Relaxed structures from a DFT study of these cases:
- interstitial Si in OsSi (Pm-3m)
- Os on Si's site in OsSi (Pm-3m)
- Si vacancy in OsSi (Pm-3m)
- Os vacancy in OsSi (Pm-3m)
- interstitial Os in OsSi (Pm-3m)
- Si on Os's site in OsSi (Pm-3m)

They can include metastable forms and reference structures, such as a clean host or a free molecule. Learned potentials proposed many of the starting structures, and made any amorphous part.

A periodic cell (Os55Si53), relaxed in r2SCAN:
108
Lattice="8.8077 8.8077 0 8.8077 0 8.8077 8.8077 0 -8.8077" pbc="T T T"
Os 10.276 1.468 -7.34
Si 13.222 4.414 -7.34
Si 16.138 7.33 -7.34
Os 11.747 5.875 -5.87
Os 14.68 5.872 -5.872
Os 14.676 8.805 -5.87
Os 11.772 2.964 -5.843
Os 17.587 8.779 -5.843
Si 7.33 1.468 -4.394
Si 10.276 1.468 -4.425
Si 13.222 1.468 -4.394
Si 10.276 4.414 -4.394
Si 13.226 4.418 -4.39
Si 16.154 4.397 -4.411
Si 13.205 7.346 -4.411
Si 16.133 7.325 -4.39
Si 19.084 7.33 -4.394
Os 5.872 0.001 -2.936
Os 5.872 2.936 -2.936
Os 8.805 2.938 -2.932
Os 11.747 2.938 -2.932
Os 14.68 2.935 -2.936
Os 8.809 5.872 -2.936
Os 11.744 5.871 -2.936
Os 14.68 5.872 -2.936
Os 17.617 5.872 -2.936
Os 11.746 8.805 -2.94
Os 17.612 8.805 -2.932
Os 20.554 8.805 -2.932
Si 4.414 1.468 -1.478
Si 7.342 1.468 -1.466
Si 10.276 1.468 -1.469
Si 13.209 1.468 -1.466
Si 16.138 1.468 -1.478
Si 7.346 4.397 -1.462
Si 10.276 4.401 -1.466
Si 13.205 4.397 -1.462
Si 16.133 4.418 -1.482
Si 19.084 4.413 -1.478
Si 10.276 7.33 -1.478
Si 13.226 7.325 -1.482
Si 16.154 7.346 -1.462
Si 19.084 7.342 -1.466
Si 22.013 7.346 -1.462
Os 8.811 0.003 0.003
Os 11.741 0.003 0.003
Os 5.876 2.938 -0.003
Os 8.811 2.933 0.003
Os 11.741 2.933 0.003
Os 14.676 2.938 -0.003
Os 17.587 2.964 -0.029
Os 5.872 5.871 0.001
Os 8.805 5.868 -0.003
Os 11.746 5.868 -0.003
Os 14.679 5.871 0.001
Os 17.612 5.876 -0.003
Os 20.554 5.876 -0.003
Os 11.772 8.779 -0.029
Os 14.683 8.804 -0.003
Os 23.483 8.804 -0.003
Si 4.383 1.468 1.468
Si 7.339 1.468 1.468
Si 10.276 1.468 1.468
Si 13.212 1.468 1.468
Si 16.168 1.468 1.468
Si 7.342 4.401 1.468
Si 10.276 4.404 1.468
Si 13.209 4.401 1.468
Si 16.138 4.414 1.468
Si 19.084 4.383 1.468
Si 13.222 7.33 1.468
Si 16.15 7.342 1.468
Si 19.084 7.339 1.468
Si 22.017 7.342 1.468
Si 10.276 7.36 1.468
Os 8.811 0.003 2.933
Os 11.741 0.003 2.933
Os 5.876 2.939 2.938
Os 8.81 2.933 2.933
Os 11.741 2.933 2.933
Os 14.676 2.939 2.938
Os 8.805 5.868 2.938
Os 11.746 5.868 2.938
Os 14.68 5.872 2.935
Os 17.613 5.875 2.938
Os 14.684 8.805 2.938
Os 17.587 2.964 2.964
Os 11.773 8.779 2.964
Si 7.342 1.468 4.401
Si 10.276 1.468 4.404
Si 13.209 1.468 4.401
Si 10.276 4.401 4.401
Si 13.205 4.397 4.397
Si 16.133 4.418 4.418
Si 13.226 7.325 4.418
Si 16.154 7.346 4.397
Si 19.084 7.342 4.401
Os 5.872 0.001 5.871
Os 8.805 2.938 5.868
Os 11.746 2.938 5.868
Os 11.744 5.871 5.871
Os 14.68 5.872 5.872
Os 17.612 8.805 5.868
Si 13.226 4.418 7.325
Si 16.133 7.325 7.325
Si 10.276 1.468 7.36
Os 11.773 2.965 8.779
Os 17.587 8.779 8.779

A periodic cell (Os53Si55), relaxed in r2SCAN:
108
Lattice="8.8077 8.8077 0 8.8077 0 8.8077 8.8077 0 -8.8077" pbc="T T T"
Si 10.303 1.494 -7.314
Si 13.212 4.403 -7.343
Si 16.121 7.312 -7.314
Os 5.874 -0.001 -5.875
Os 8.808 -0.001 -5.943
Os 8.808 2.933 -5.875
Os 11.745 2.936 -5.872
Os 11.745 5.87 -5.872
Os 14.679 5.87 -5.872
Si 7.336 1.471 -4.402
Si 10.28 1.471 -4.402
Si 13.212 1.465 -4.405
Si 10.274 4.403 -4.405
Si 13.212 4.403 -4.404
Si 16.15 4.403 -4.405
Si 13.212 7.341 -4.405
Si 16.144 7.335 -4.402
Si 19.088 7.335 -4.402
Os 8.808 -0.001 -2.961
Os 2.935 -0.001 -2.935
Os 5.871 -0.001 -2.938
Os 11.745 -0.001 -2.938
Os 8.808 2.936 -2.938
Os 11.745 2.936 -2.938
Os 14.679 2.936 -2.938
Os 8.808 5.873 -2.935
Os 11.745 5.87 -2.937
Os 14.679 5.87 -2.938
Os 17.616 5.87 -2.938
Si 4.407 1.471 -1.473
Si 7.337 1.471 -1.473
Si 10.28 1.471 -1.472
Si 13.209 1.471 -1.473
Si 16.122 1.493 -1.495
Si 7.336 4.401 -1.473
Si 10.28 4.401 -1.473
Si 13.212 4.403 -1.467
Si 16.144 4.406 -1.473
Si 19.088 4.406 -1.473
Si 10.302 7.313 -1.495
Si 13.215 7.335 -1.473
Si 16.144 7.335 -1.473
Si 19.087 7.335 -1.472
Si 22.017 7.335 -1.473
Si 0 0 0.001
Os 2.867 -0.001 -0.001
Os 5.849 -0.001 -0.001
Os 8.808 -0.001 -0.002
Os 11.768 -0.001 -0.001
Os 14.749 -0.001 -0.001
Os 2.934 2.933 -0.001
Os 5.871 2.936 -0.001
Os 11.745 2.936 -0.001
Os 14.682 2.933 -0.001
Os 17.616 2.866 -0.001
Os 8.808 2.958 -0.001
Os 17.616 5.848 -0.001
Os 5.874 5.873 -0.001
Os 8.808 5.94 -0.001
Os 11.742 5.873 -0.001
Os 14.679 5.87 -0.001
Os 20.553 5.87 -0.001
Si 4.407 1.471 1.471
Si 7.337 1.471 1.47
Si 10.28 1.471 1.47
Si 13.209 1.471 1.471
Si 16.121 1.494 1.494
Si 7.336 4.4 1.471
Si 10.28 4.4 1.471
Si 13.212 4.403 1.465
Si 16.144 4.406 1.471
Si 19.088 4.406 1.471
Si 10.303 7.312 1.493
Si 13.215 7.335 1.471
Si 16.144 7.335 1.47
Si 19.087 7.335 1.47
Si 22.017 7.335 1.471
Os 2.935 -0.001 2.933
Os 5.871 -0.001 2.936
Os 11.745 -0.001 2.936
Os 5.872 2.936 2.936
Os 8.808 2.937 2.936
Os 11.745 2.936 2.936
Os 14.679 2.936 2.936
Os 8.808 5.873 2.933
Os 11.745 5.87 2.936
Os 14.679 5.87 2.936
Os 17.616 5.87 2.936
Os 8.808 -0.001 2.957
Si 7.336 1.471 4.4
Si 10.28 1.471 4.4
Si 13.212 1.465 4.403
Si 10.274 4.403 4.403
Si 13.212 4.403 4.403
Si 16.15 4.403 4.403
Si 13.212 7.341 4.403
Si 16.144 7.335 4.4
Si 19.088 7.335 4.4
Os 5.874 -0.001 5.873
Os 8.808 -0.001 5.938
Os 8.808 2.933 5.873
Os 11.745 2.936 5.87
Os 14.679 2.936 5.87
Os 11.745 5.87 5.87
Os 14.679 5.87 5.87
Si 10.302 1.493 7.313
Si 13.212 4.403 7.341
Si 16.122 7.313 7.313
